Relaxed structures from a DFT study of Cu(acac)2 adsorbed on Al-terminated θ-CuAl2(001) precovered with 1.6 acac per nm²

They can include metastable forms and reference structures, such as a clean host or a free molecule. Learned potentials proposed many of the starting structures, and made any amorphous part.

A slab (Al80C25Cu31H35O10), relaxed in rev-vdW-DF2 with the first 60 atoms held:
181
Lattice="13.5152 0 0 0 13.5152 0 0 0 27.5" pbc="T T F"
Al 2.275 0.068 6
Al 5.474 0.428 6
Al 13.447 2.275 6
Al 3.131 2.635 6
Al 7.681 2.771 6
Al 10.88 3.131 6
Al 5.338 4.978 6
Al 8.537 5.338 6
Al 13.087 5.474 6
Al 2.771 5.834 6
Al 10.744 7.681 6
Al 0.428 8.041 6
Al 4.978 8.177 6
Al 8.177 8.537 6
Al 2.635 10.384 6
Al 5.834 10.744 6
Al 10.384 10.88 6
Al 0.068 11.24 6
Al 8.041 13.087 6
Al 11.24 13.447 6
Cu 0 0 7.218
Cu 9.461 1.352 7.218
Cu 5.406 2.703 7.218
Cu 1.352 4.055 7.218
Cu 10.812 5.406 7.218
Cu 6.758 6.758 7.218
Cu 2.703 8.109 7.218
Cu 12.164 9.461 7.218
Cu 8.109 10.812 7.218
Cu 4.055 12.164 7.218
Al 3.987 0.924 8.435
Al 7.186 1.284 8.435
Al 11.736 1.419 8.435
Al 1.419 1.779 8.435
Al 9.393 3.627 8.435
Al 12.591 3.987 8.435
Al 3.627 4.122 8.435
Al 6.826 4.482 8.435
Al 1.284 6.33 8.435
Al 4.482 6.69 8.435
Al 9.033 6.826 8.435
Al 12.232 7.186 8.435
Al 6.69 9.033 8.435
Al 9.889 9.393 8.435
Al 0.924 9.529 8.435
Al 4.122 9.889 8.435
Al 12.096 11.736 8.435
Al 1.779 12.096 8.435
Al 6.33 12.232 8.435
Al 9.529 12.591 8.435
Cu 0 0 9.653
Cu 9.461 1.352 9.653
Cu 5.406 2.703 9.653
Cu 1.352 4.055 9.653
Cu 10.812 5.406 9.653
Cu 6.758 6.758 9.653
Cu 2.703 8.109 9.653
Cu 12.164 9.461 9.653
Cu 8.109 10.812 9.653
Cu 4.055 12.164 9.653
Al 2.288 0.094 10.742
Al 0.398 7.935 10.748
Al 5.534 0.438 10.8
Al 13.365 2.292 10.801
Al 3.144 2.604 10.789
Al 10.84 3.157 10.808
Al 5.364 4.982 10.803
Al 8.533 5.351 10.829
Al 2.789 5.831 10.797
Al 10.648 7.707 10.802
Al 8.148 8.541 10.825
Al 2.582 10.445 10.806
Al 10.412 10.891 10.774
Al 8.069 13.098 10.783
Al 7.731 2.81 10.906
Al 13.059 5.38 10.907
Al 4.989 8.198 10.934
Al 5.867 10.717 10.897
Al 13.502 11.291 10.917
Al 11.261 13.444 10.901
Cu 0.013 0.026 12.068
Cu 5.492 2.736 12.125
Cu 1.359 4.027 12.065
Cu 6.712 6.736 12.108
Cu 2.712 8.108 12.141
Cu 12.205 9.456 12.115
Cu 8.191 10.765 12.085
Cu 4.105 12.169 12.14
Cu 9.54 1.359 12.153
Cu 10.787 5.404 12.198
Al 3.679 4.259 12.932
Al 12.299 7.183 12.908
Al 1.484 1.784 13.05
Al 0.956 9.706 12.983
Al 6.468 12.456 13.016
Al 4.015 0.967 13.066
Al 4.133 9.965 13.138
Al 9.521 12.579 13.071
Al 1.915 12.484 13.198
Al 7.31 1.432 13.297
Al 11.88 1.42 13.294
Al 10.077 3.384 13.446
Al 1.612 6.1 13.377
Al 8.812 6.302 13.381
Al 4.587 6.794 13.4
Al 7.283 8.808 13.386
Al 10.21 9.971 13.399
Al 12.77 4.049 13.45
Al 6.335 4.602 13.568
Al 12.149 12.029 13.611
O 13.459 6.642 14.196
O 1.259 11.106 14.249
O 8.003 4.894 14.334
O 8.589 7.867 14.379
Cu 2.384 8.154 14.478
O 6.72 9.876 14.729
O 11.974 0.276 14.809
O 3.829 9.729 14.929
C 8.733 3.748 14.957
C 13.466 5.327 14.971
C 9.545 8.838 15.01
C 0.006 11.484 15.043
O 5.116 7.254 15.096
C 7.773 2.583 15.211
O 5.767 3.847 15.225
H 11.139 7.38 15.176
C 1.434 5.121 15.286
H 1.706 4.06 15.37
H 13.069 9.375 15.388
C 6.449 2.816 15.637
C 12.983 0.281 15.729
H 8.28 1.756 15.727
C 7.573 10.31 15.693
C 10.527 8.032 15.818
C 0.279 12.716 15.831
H 13.266 2.398 15.935
C 8.827 9.824 15.856
H 6.612 12.21 15.893
H 4.764 1.54 15.99
H 11.588 5.591 16.035
C 13.253 10.302 15.957
H 9.811 5.162 16.203
C 12.658 5.498 16.24
C 2.141 5.954 16.211
O 2.117 7.236 16.204
C 4.139 9.817 16.203
C 9.239 4.233 16.311
C 5.365 7.647 16.299
H 3.955 11.942 16.339
H 11.212 8.678 16.378
C 5.697 1.845 16.497
H 9.991 7.392 16.544
C 7.054 11.431 16.542
C 13.088 1.512 16.569
H 3.862 4.76 16.644
H 7.336 6.97 16.649
H 0.582 10.108 16.645
H 9.435 10.271 16.647
H 12.361 10.513 16.568
H 1.052 12.717 16.61
H 6.291 0.957 16.745
H 9.898 3.48 16.771
H 12.989 6.384 16.812
H 12.797 4.606 16.871
H 6.099 5.735 16.934
C 4.84 8.823 16.867
H 2.534 11.036 16.871
C 3.635 11.043 16.893
H 8.398 4.43 17
H 12.14 1.69 17.105
C 6.329 6.801 17.073
H 7.866 11.884 17.128
C 3.065 5.288 17.2
H 6.269 11.097 17.234
H 0.39 1.426 17.298
H 5.403 2.356 17.43
H 2.526 4.53 17.79
H 3.518 6.032 17.866
H 5.065 8.996 17.919
H 3.973 11.106 17.935
H 6.349 7.059 18.139

A slab (Al80C25Cu31H35O10), relaxed in rev-vdW-DF2 with the first 60 atoms held:
181
Lattice="13.5152 0 0 0 13.5152 0 0 0 27.5" pbc="T T F"
Al 2.275 0.068 6
Al 5.474 0.428 6
Al 13.447 2.275 6
Al 3.131 2.635 6
Al 7.681 2.771 6
Al 10.88 3.131 6
Al 5.338 4.978 6
Al 8.537 5.338 6
Al 13.087 5.474 6
Al 2.771 5.834 6
Al 10.744 7.681 6
Al 0.428 8.041 6
Al 4.978 8.177 6
Al 8.177 8.537 6
Al 2.635 10.384 6
Al 5.834 10.744 6
Al 10.384 10.88 6
Al 0.068 11.24 6
Al 8.041 13.087 6
Al 11.24 13.447 6
Cu 0 0 7.218
Cu 9.461 1.352 7.218
Cu 5.406 2.703 7.218
Cu 1.352 4.055 7.218
Cu 10.812 5.406 7.218
Cu 6.758 6.758 7.218
Cu 2.703 8.109 7.218
Cu 12.164 9.461 7.218
Cu 8.109 10.812 7.218
Cu 4.055 12.164 7.218
Al 3.987 0.924 8.435
Al 7.186 1.284 8.435
Al 11.736 1.419 8.435
Al 1.419 1.779 8.435
Al 9.393 3.627 8.435
Al 12.591 3.987 8.435
Al 3.627 4.122 8.435
Al 6.826 4.482 8.435
Al 1.284 6.33 8.435
Al 4.482 6.69 8.435
Al 9.033 6.826 8.435
Al 12.232 7.186 8.435
Al 6.69 9.033 8.435
Al 9.889 9.393 8.435
Al 0.924 9.529 8.435
Al 4.122 9.889 8.435
Al 12.096 11.736 8.435
Al 1.779 12.096 8.435
Al 6.33 12.232 8.435
Al 9.529 12.591 8.435
Cu 0 0 9.653
Cu 9.461 1.352 9.653
Cu 5.406 2.703 9.653
Cu 1.352 4.055 9.653
Cu 10.812 5.406 9.653
Cu 6.758 6.758 9.653
Cu 2.703 8.109 9.653
Cu 12.164 9.461 9.653
Cu 8.109 10.812 9.653
Cu 4.055 12.164 9.653
Al 5.505 0.393 10.719
Al 10.666 7.68 10.735
Al 8.006 13.073 10.717
Al 2.292 0.16 10.769
Al 7.66 2.793 10.8
Al 10.925 3.095 10.797
Al 5.292 4.994 10.806
Al 8.523 5.347 10.822
Al 13.118 5.46 10.825
Al 4.97 8.138 10.836
Al 8.106 8.539 10.842
Al 2.65 10.342 10.796
Al 10.385 10.941 10.842
Al 0.076 11.221 10.822
Al 13.508 2.26 10.905
Al 3.137 2.716 10.928
Al 2.742 5.825 10.927
Al 0.466 8.048 10.883
Al 5.799 10.688 10.862
Al 11.241 13.47 10.927
Cu 9.423 1.328 12.106
Cu 5.408 2.672 12.098
Cu 6.817 6.761 12.128
Cu 2.695 8.044 12.129
Cu 12.21 9.425 12.097
Cu 8.035 10.717 12.131
Cu 4.016 12.107 12.102
Cu 1.386 4.055 12.226
Cu 10.759 5.388 12.154
Cu 13.464 13.511 12.163
Al 12.325 7.089 12.902
Al 9.9 9.152 12.909
Al 1.683 12.032 12.935
Al 4.022 0.85 12.962
Al 7.082 1.011 12.971
Al 9.139 3.604 12.969
Al 12.477 3.782 13.02
Al 9.233 12.604 13.091
Al 6.567 4.556 13.219
Al 12.03 11.621 13.197
Al 4.629 7.001 13.341
Al 6.213 12.009 13.283
Al 11.621 1.291 13.415
Al 1.165 1.752 13.456
Al 3.731 4.024 13.497
Al 1.653 6.187 13.523
Al 8.919 6.376 13.525
Al 7.066 8.818 13.543
Al 3.23 10.026 13.453
Al 0.497 9.604 13.896
O 2.858 1.44 14.26
O 0.044 6.83 14.254
O 5.36 8.546 14.255
O 10.634 12.331 14.275
O 12.935 11.035 14.733
C 4.655 9.718 14.874
C 11.207 0.005 15.026
O 0.344 2.155 15
Cu 9.357 8.341 15.019
C 3.338 2.64 15.062
O 2.546 6.105 15.094
C 5.614 10.905 15.101
H 5.407 1.912 15.159
C 0.195 7.995 15.22
H 11.574 8.474 15.156
O 7.518 9.567 15.23
H 9.233 0.878 15.39
O 8.916 6.221 15.409
C 6.888 10.628 15.636
H 5.085 11.733 15.598
H 10.128 3.812 15.745
C 13.136 11.97 15.744
C 4.58 2.201 15.828
C 12.371 13.077 15.837
C 10.131 0.564 15.948
C 12.354 8.176 15.882
C 0.959 2.853 15.983
C 2.294 3.07 16.017
H 8.396 3.693 16.086
H 1.7 11.563 16.099
C 2.154 6.71 16.239
H 3.418 8.502 16.175
C 4.177 9.286 16.249
C 1.149 7.614 16.291
H 8.678 11.549 16.347
H 4.94 3.038 16.449
H 12.041 7.239 16.377
H 4.346 1.351 16.496
H 10.534 1.453 16.457
C 9.342 4.114 16.462
H 12.825 4.115 16.503
C 9.27 5.608 16.51
H 12.646 0.259 16.631
H 12.392 8.979 16.633
C 7.611 11.501 16.607
C 0.753 11.645 16.663
H 7.175 12.507 16.656
H 9.84 13.35 16.724
H 2.677 3.661 16.848
H 3.71 10.137 16.772
H 5.023 8.923 16.862
C 0.006 3.411 16.997
O 9.592 8.579 16.991
H 4.051 6.344 17.172
H 0.594 10.674 17.163
H 0.964 8.086 17.26
H 12.907 2.61 17.442
H 9.578 3.685 17.444
C 2.982 6.358 17.441
H 0.87 12.422 17.429
H 7.543 11.037 17.607
C 9.576 6.282 17.683
H 0.528 3.947 17.8
H 2.73 5.358 17.824
C 9.701 7.69 17.88
H 2.828 7.08 18.254
H 9.79 5.657 18.551
C 10.072 8.164 19.267
H 11.167 8.097 19.383
H 9.783 9.214 19.391
H 9.617 7.546 20.053

A slab (Al80C25Cu31H35O10), relaxed in rev-vdW-DF2 with the first 60 atoms held:
181
Lattice="13.5152 0 0 0 13.5152 0 0 0 27.5" pbc="T T F"
Al 2.275 0.068 6
Al 5.474 0.428 6
Al 13.447 2.275 6
Al 3.131 2.635 6
Al 7.681 2.771 6
Al 10.88 3.131 6
Al 5.338 4.978 6
Al 8.537 5.338 6
Al 13.087 5.474 6
Al 2.771 5.834 6
Al 10.744 7.681 6
Al 0.428 8.041 6
Al 4.978 8.177 6
Al 8.177 8.537 6
Al 2.635 10.384 6
Al 5.834 10.744 6
Al 10.384 10.88 6
Al 0.068 11.24 6
Al 8.041 13.087 6
Al 11.24 13.447 6
Cu 0 0 7.218
Cu 9.461 1.352 7.218
Cu 5.406 2.703 7.218
Cu 1.352 4.055 7.218
Cu 10.812 5.406 7.218
Cu 6.758 6.758 7.218
Cu 2.703 8.109 7.218
Cu 12.164 9.461 7.218
Cu 8.109 10.812 7.218
Cu 4.055 12.164 7.218
Al 3.987 0.924 8.435
Al 7.186 1.284 8.435
Al 11.736 1.419 8.435
Al 1.419 1.779 8.435
Al 9.393 3.627 8.435
Al 12.591 3.987 8.435
Al 3.627 4.122 8.435
Al 6.826 4.482 8.435
Al 1.284 6.33 8.435
Al 4.482 6.69 8.435
Al 9.033 6.826 8.435
Al 12.232 7.186 8.435
Al 6.69 9.033 8.435
Al 9.889 9.393 8.435
Al 0.924 9.529 8.435
Al 4.122 9.889 8.435
Al 12.096 11.736 8.435
Al 1.779 12.096 8.435
Al 6.33 12.232 8.435
Al 9.529 12.591 8.435
Cu 0 0 9.653
Cu 9.461 1.352 9.653
Cu 5.406 2.703 9.653
Cu 1.352 4.055 9.653
Cu 10.812 5.406 9.653
Cu 6.758 6.758 9.653
Cu 2.703 8.109 9.653
Cu 12.164 9.461 9.653
Cu 8.109 10.812 9.653
Cu 4.055 12.164 9.653
Al 10.412 10.955 10.715
Al 2.301 0.117 10.797
Al 13.473 2.284 10.848
Al 7.713 2.793 10.761
Al 5.318 4.989 10.836
Al 8.539 5.338 10.765
Al 13.084 5.439 10.812
Al 2.777 5.831 10.827
Al 0.398 8.012 10.803
Al 2.636 10.377 10.81
Al 5.825 10.703 10.834
Al 0.102 11.24 10.848
Al 7.984 13.086 10.845
Al 11.269 13.511 10.843
Al 5.451 0.42 10.885
Al 3.17 2.688 10.906
Al 10.912 3.087 10.882
Al 10.724 7.643 10.938
Al 4.974 8.151 10.917
Al 8.172 8.531 10.884
Cu 0.016 0.011 12.12
Cu 5.41 2.668 12.082
Cu 10.83 5.309 12.101
Cu 2.586 8.116 12.064
Cu 12.262 9.443 12.144
Cu 8.069 10.789 12.138
Cu 4.055 12.138 12.057
Cu 9.453 1.311 12.167
Cu 1.425 4.071 12.157
Cu 6.78 6.759 12.201
Al 1.549 1.739 13.044
Al 6.93 4.299 13.017
Al 1.838 11.971 13.031
Al 9.7 12.438 12.975
Al 7.15 1.233 13.096
Al 1.096 6.384 13.052
Al 4.36 6.62 13.135
Al 9.987 9.527 13.075
Al 3.996 0.858 13.298
Al 12.739 4.246 13.299
Al 4.12 9.747 13.263
Al 12.274 11.815 13.318
Al 6.147 11.884 13.301
Al 11.633 1.058 13.448
Al 9.54 3.449 13.377
Al 3.734 4.044 13.427
Al 8.874 6.069 13.357
Al 12.048 7.123 13.437
Al 1.027 9.442 13.496
Al 7.387 8.778 13.615
O 12.641 2.458 14.055
O 4.293 8.112 14.348
O 6.441 13.445 14.284
O 9.126 8.553 14.396
O 5.396 10.552 14.397
Cu 12.034 9.607 14.483
C 5.177 0.589 14.948
C 9.43 7.195 14.948
C 12.135 3.486 15.042
O 4.009 3.382 15.094
O 12.784 11.627 15.101
O 10.855 0.843 15.156
C 10.932 6.964 15.231
C 6.383 9.69 15.178
H 7.865 11.308 15.32
H 0.305 0.554 15.428
C 10.678 3.204 15.36
H 11.027 5.885 15.44
O 0.998 9.137 15.368
C 5.707 1.792 15.636
H 4.243 12.203 15.572
C 10.303 1.883 15.705
C 5.128 3.019 15.735
C 4.643 8.009 15.68
H 0.56 3.595 16.016
H 10.206 3.974 15.986
H 6.028 4.955 16.037
H 4.08 5.975 15.962
H 7.513 7.087 15.997
C 7.299 10.617 15.965
C 0.146 12.019 15.993
C 4.604 13.152 15.991
C 5.639 8.8 16.109
C 8.592 7.032 16.212
H 8.554 0.793 16.285
H 6.557 1.61 16.302
C 13.011 3.471 16.279
H 2.797 7.124 16.293
C 11.482 7.723 16.35
O 11.647 8.974 16.305
C 0.143 13.469 16.34
C 3.878 6.962 16.409
H 3.748 0.153 16.456
C 1.151 9.763 16.495
H 8.044 10.015 16.508
C 5.737 4.068 16.626
H 12.666 0.238 16.724
C 9.213 1.58 16.683
H 8.786 6.042 16.655
C 0.945 11.134 16.705
H 6.729 11.214 16.697
H 5.337 12.933 16.79
H 8.633 2.474 16.945
H 12.899 2.538 16.863
H 12.728 4.305 16.938
H 8.826 7.804 16.969
H 0.921 0.205 17.072
H 6.628 3.687 17.142
H 5.939 8.765 17.16
H 5.009 4.402 17.382
H 12.805 6.415 17.376
H 4.141 6.928 17.475
H 9.676 1.181 17.602
C 11.91 7.018 17.607
H 1.319 7.918 17.583
H 1.403 11.541 17.61
C 1.636 8.963 17.672
H 2.738 8.984 17.714
H 11.137 6.32 17.96
H 12.162 7.744 18.391
H 1.253 9.383 18.611

A slab (Al80C25Cu31H35O10), relaxed in rev-vdW-DF2 with the first 60 atoms held:
181
Lattice="13.5152 0 0 0 13.5152 0 0 0 27.5" pbc="T T F"
Al 2.275 0.068 6
Al 5.474 0.428 6
Al 13.447 2.275 6
Al 3.131 2.635 6
Al 7.681 2.771 6
Al 10.88 3.131 6
Al 5.338 4.978 6
Al 8.537 5.338 6
Al 13.087 5.474 6
Al 2.771 5.834 6
Al 10.744 7.681 6
Al 0.428 8.041 6
Al 4.978 8.177 6
Al 8.177 8.537 6
Al 2.635 10.384 6
Al 5.834 10.744 6
Al 10.384 10.88 6
Al 0.068 11.24 6
Al 8.041 13.087 6
Al 11.24 13.447 6
Cu 0 0 7.218
Cu 9.461 1.352 7.218
Cu 5.406 2.703 7.218
Cu 1.352 4.055 7.218
Cu 10.812 5.406 7.218
Cu 6.758 6.758 7.218
Cu 2.703 8.109 7.218
Cu 12.164 9.461 7.218
Cu 8.109 10.812 7.218
Cu 4.055 12.164 7.218
Al 3.987 0.924 8.435
Al 7.186 1.284 8.435
Al 11.736 1.419 8.435
Al 1.419 1.779 8.435
Al 9.393 3.627 8.435
Al 12.591 3.987 8.435
Al 3.627 4.122 8.435
Al 6.826 4.482 8.435
Al 1.284 6.33 8.435
Al 4.482 6.69 8.435
Al 9.033 6.826 8.435
Al 12.232 7.186 8.435
Al 6.69 9.033 8.435
Al 9.889 9.393 8.435
Al 0.924 9.529 8.435
Al 4.122 9.889 8.435
Al 12.096 11.736 8.435
Al 1.779 12.096 8.435
Al 6.33 12.232 8.435
Al 9.529 12.591 8.435
Cu 0 0 9.653
Cu 9.461 1.352 9.653
Cu 5.406 2.703 9.653
Cu 1.352 4.055 9.653
Cu 10.812 5.406 9.653
Cu 6.758 6.758 9.653
Cu 2.703 8.109 9.653
Cu 12.164 9.461 9.653
Cu 8.109 10.812 9.653
Cu 4.055 12.164 9.653
Al 5.538 0.425 10.717
Al 5.239 5.011 10.732
Al 10.677 7.725 10.733
Al 0.385 7.944 10.743
Al 8.195 8.561 10.741
Al 13.428 2.279 10.824
Al 3.132 2.561 10.765
Al 10.889 3.132 10.787
Al 8.525 5.253 10.767
Al 10.398 10.909 10.779
Al 7.713 2.717 10.882
Al 13.063 5.396 10.918
Al 2.705 5.854 10.866
Al 2.627 10.402 10.856
Al 5.855 10.724 10.885
Al 0.006 11.286 10.895
Al 8.116 13.126 10.854
Al 11.255 13.434 10.854
Al 2.284 13.495 10.909
Al 4.99 8.205 10.962
Cu 9.517 1.377 12.084
Cu 5.494 2.722 12.078
Cu 1.35 4.039 12.089
Cu 6.736 6.715 12.067
Cu 12.107 9.515 12.14
Cu 8.171 10.918 12.083
Cu 0.061 0.001 12.162
Cu 10.784 5.398 12.176
Cu 2.766 8.131 12.2
Cu 4.059 12.066 12.223
Al 6.933 4.487 12.945
Al 9.076 6.974 12.914
Al 12.243 7.231 12.902
Al 0.919 9.635 12.939
Al 6.394 12.545 12.909
Al 1.597 1.796 13.027
Al 3.719 4.151 13.002
Al 4.137 0.964 13.065
Al 11.848 1.543 13.07
Al 7.09 8.914 13.103
Al 9.755 3.479 13.328
Al 4.603 6.63 13.344
Al 7.278 1.414 13.396
Al 12.656 4.07 13.429
Al 10.079 10.163 13.447
Al 12.182 11.868 13.447
Al 9.512 12.809 13.402
Al 1.591 6.055 13.482
Al 4.279 10.007 13.602
Al 2.014 12.452 13.551
O 8.162 3.93 14.242
O 13.389 6.66 14.171
O 8.399 8.136 14.238
O 1.126 10.948 14.229
O 6.086 9.748 14.399
Cu 2.35 8.159 14.522
C 7.754 2.626 14.983
C 13.259 5.366 14.952
O 4.789 7.338 15.011
C 9.12 9.175 15.024
C 13.422 11.304 15.044
O 8.989 13.476 15.025
H 12.672 9.243 15.127
O 2.282 13.202 15.163
O 3.527 9.817 15.301
H 5.761 3.429 15.406
C 1.177 5.119 15.407
C 6.86 10.445 15.351
H 1.423 4.058 15.54
H 5.308 11.961 15.503
H 10.757 7.881 15.645
C 8.154 10.14 15.609
C 8.976 2.223 15.728
H 11.254 5.724 15.726
C 9.493 0.961 15.756
C 13.001 10.052 15.798
H 11.533 0.346 15.939
C 6.628 2.994 15.935
H 7.138 6.598 15.967
C 0.217 12.377 16.024
C 12.282 5.576 16.095
C 9.935 8.461 16.087
C 6.17 11.573 16.07
C 1.285 13.208 16.076
O 1.879 7.268 16.243
C 5.263 7.576 16.192
H 6.876 12.404 16.217
C 1.897 5.985 16.285
H 8.618 10.802 16.348
H 6.279 2.081 16.444
H 9.394 2.956 16.433
H 0.311 9.662 16.421
H 12.161 10.301 16.462
C 10.684 0.611 16.593
C 3.876 9.619 16.559
H 1.514 1.731 16.702
H 6.973 3.705 16.708
H 12.28 4.674 16.728
H 12.568 6.442 16.72
C 6.315 6.647 16.701
H 9.294 7.771 16.665
H 3.518 4.65 16.757
H 5.901 5.63 16.785
H 10.375 9.183 16.788
H 13 12.463 16.83
C 4.766 8.629 16.973
H 5.798 11.256 17.056
C 1.474 0.722 17.15
H 10.991 1.442 17.241
H 3.268 11.57 17.188
H 10.468 13.239 17.211
C 2.837 5.342 17.282
C 3.205 10.527 17.535
H 2.13 10.28 17.568
H 2.439 0.568 17.663
H 6.711 6.96 17.675
H 3.42 6.106 17.809
H 0.666 0.695 17.893
H 2.27 4.739 18.008
H 5.083 8.66 18.016
H 3.62 10.429 18.545

A slab (Al80C25Cu31H35O10), relaxed in rev-vdW-DF2 with the first 60 atoms held:
181
Lattice="13.5152 0 0 0 13.5152 0 0 0 27.5" pbc="T T F"
Al 2.275 0.068 6
Al 5.474 0.428 6
Al 13.447 2.275 6
Al 3.131 2.635 6
Al 7.681 2.771 6
Al 10.88 3.131 6
Al 5.338 4.978 6
Al 8.537 5.338 6
Al 13.087 5.474 6
Al 2.771 5.834 6
Al 10.744 7.681 6
Al 0.428 8.041 6
Al 4.978 8.177 6
Al 8.177 8.537 6
Al 2.635 10.384 6
Al 5.834 10.744 6
Al 10.384 10.88 6
Al 0.068 11.24 6
Al 8.041 13.087 6
Al 11.24 13.447 6
Cu 0 0 7.218
Cu 9.461 1.352 7.218
Cu 5.406 2.703 7.218
Cu 1.352 4.055 7.218
Cu 10.812 5.406 7.218
Cu 6.758 6.758 7.218
Cu 2.703 8.109 7.218
Cu 12.164 9.461 7.218
Cu 8.109 10.812 7.218
Cu 4.055 12.164 7.218
Al 3.987 0.924 8.435
Al 7.186 1.284 8.435
Al 11.736 1.419 8.435
Al 1.419 1.779 8.435
Al 9.393 3.627 8.435
Al 12.591 3.987 8.435
Al 3.627 4.122 8.435
Al 6.826 4.482 8.435
Al 1.284 6.33 8.435
Al 4.482 6.69 8.435
Al 9.033 6.826 8.435
Al 12.232 7.186 8.435
Al 6.69 9.033 8.435
Al 9.889 9.393 8.435
Al 0.924 9.529 8.435
Al 4.122 9.889 8.435
Al 12.096 11.736 8.435
Al 1.779 12.096 8.435
Al 6.33 12.232 8.435
Al 9.529 12.591 8.435
Cu 0 0 9.653
Cu 9.461 1.352 9.653
Cu 5.406 2.703 9.653
Cu 1.352 4.055 9.653
Cu 10.812 5.406 9.653
Cu 6.758 6.758 9.653
Cu 2.703 8.109 9.653
Cu 12.164 9.461 9.653
Cu 8.109 10.812 9.653
Cu 4.055 12.164 9.653
Al 10.402 10.969 10.709
Al 5.508 0.408 10.794
Al 10.918 3.144 10.758
Al 5.333 4.972 10.834
Al 2.797 5.852 10.765
Al 0.433 8.002 10.793
Al 5.009 8.235 10.789
Al 2.669 10.426 10.796
Al 0.111 11.248 10.761
Al 8.026 13.097 10.833
Al 2.279 0.066 10.903
Al 13.468 2.281 10.854
Al 3.13 2.63 10.878
Al 7.683 2.746 10.944
Al 8.524 5.32 10.868
Al 13.108 5.481 10.855
Al 10.691 7.722 10.863
Al 5.83 10.78 10.927
Al 11.264 13.488 10.877
Al 8.09 8.542 10.967
Cu 9.492 1.356 12.145
Cu 5.41 2.688 12.102
Cu 6.756 6.732 12.113
Cu 2.72 8.236 12.057
Cu 12.175 9.466 12.075
Cu 8.08 10.778 12.09
Cu 0.023 13.494 12.081
Cu 1.432 4.044 12.194
Cu 10.819 5.521 12.151
Cu 4.065 12.18 12.185
Al 9.984 9.625 13.035
Al 0.885 9.732 12.984
Al 3.973 0.997 13.066
Al 11.813 1.648 13.088
Al 3.778 4.516 13.125
Al 1.493 6.367 13.107
Al 12.052 11.765 13.068
Al 9.504 12.566 13.116
Al 9.559 3.591 13.175
Al 4.577 7.14 13.231
Al 12.462 7.278 13.2
Al 1.109 1.883 13.313
Al 12.713 4.235 13.319
Al 6.646 4.537 13.289
Al 6.38 12.232 13.255
Al 7.193 1.237 13.36
Al 8.856 6.698 13.391
Al 1.77 12.278 13.407
Al 3.465 10.133 13.482
Al 6.875 9.185 13.845
O 9.536 8.291 14.169
O 2.539 1.273 14.324
O 8.027 3.764 14.288
Cu 10.741 5.49 14.524
O 5.255 8.411 14.474
O 13.227 1.633 14.596
O 5.344 4.468 14.635
O 6.455 10.894 14.641
C 7.621 2.48 14.989
O 12.2 7.522 15.009
O 12.689 4.694 15.133
C 8.319 8.355 15.072
C 2.191 13.493 15.056
H 2.72 7.662 15.245
C 4.229 9.262 15.208
H 9.69 1.865 15.27
C 7.97 6.878 15.338
H 4.304 13.07 15.34
H 6.883 6.77 15.464
C 13.34 0.765 15.661
C 5.384 3.546 15.654
C 6.402 2.672 15.809
C 0.961 0.073 15.88
H 11.281 0.23 15.903
C 8.789 2.067 15.87
C 3.28 8.319 15.93
C 5.919 10.958 15.918
C 3.385 13.196 15.936
H 3.279 3.379 15.963
H 9.044 10.168 16.029
H 1.146 3.316 16.143
C 12.847 7.508 16.133
C 13.424 5.061 16.159
H 13.466 9.548 16.181
C 4.888 10.148 16.199
O 9.897 5.774 16.269
C 8.672 6.107 16.343
C 8.747 9.14 16.301
H 8.543 1.136 16.407
H 6.482 12.969 16.354
C 12.106 0.669 16.496
C 4.188 3.617 16.544
H 2.539 8.907 16.495
H 3.23 12.257 16.486
H 9.033 2.848 16.614
H 3.836 7.679 16.643
H 3.55 0.498 16.663
H 6.321 1.989 16.662
C 13.477 6.368 16.652
H 11.768 1.665 16.829
H 9.605 8.655 16.8
C 12.932 8.829 16.833
C 6.55 11.967 16.816
H 0.965 12.935 16.758
C 0.614 3.951 16.868
H 4.06 4.638 16.945
H 7.912 9.203 17.016
H 11.919 9.239 16.977
H 7.62 11.759 16.969
H 7.151 4.862 17.16
H 4.467 10.178 17.209
H 12.27 0.031 17.375
H 4.258 2.906 17.378
H 13.386 3.3 17.358
C 7.9 5.588 17.525
H 1.318 4.322 17.623
H 0.53 6.505 17.573
H 13.444 8.764 17.801
H 6.046 11.994 17.791
H 7.348 6.4 18.023
H 8.567 5.083 18.235
